Relaxed crystal structures

MoTeSe (Pnma), relaxed in r2SCAN:
{"group": "Pnma", "cell": {"a": 14.61, "b": 3.436, "c": 5.935}, "sites": [["Mo", "4c", 0.2497, 0.25, 0.0596], ["Te", "4c", 0.3779, 0.25, 0.3924], ["Se", "4c", 0.1415, 0.25, 0.3929]]}

MoPoTe (Pnma), relaxed in r2SCAN:
{"group": "Pnma", "cell": {"a": 14.915, "b": 3.619, "c": 6.26}, "sites": [["Mo", "4c", 0.25, 0.25, 0.0786], ["Po", "4c", 0.377, 0.25, 0.4116], ["Te", "4c", 0.1326, 0.25, 0.4124]]}

AgInTe (Pnma), relaxed in r2SCAN:
{"group": "Pnma", "cell": {"a": 9.446, "b": 4.693, "c": 7.551}, "sites": [["In", "4c", 0.0761, 0.25, 0.1323], ["Ag", "4c", 0.3498, 0.25, 0.8918], ["Te", "4c", 0.1601, 0.25, 0.6092]]}

TlCuSe (Pnma), relaxed in HSE06:
{"group": "Pnma", "cell": {"a": 9.766, "b": 4.17, "c": 7.098}, "sites": [["Tl", "4c", 0.0004, 0.25, 0.2303], ["Cu", "4c", 0.2602, 0.25, 0.9171], ["Se", "4c", 0.2192, 0.25, 0.5834]]}
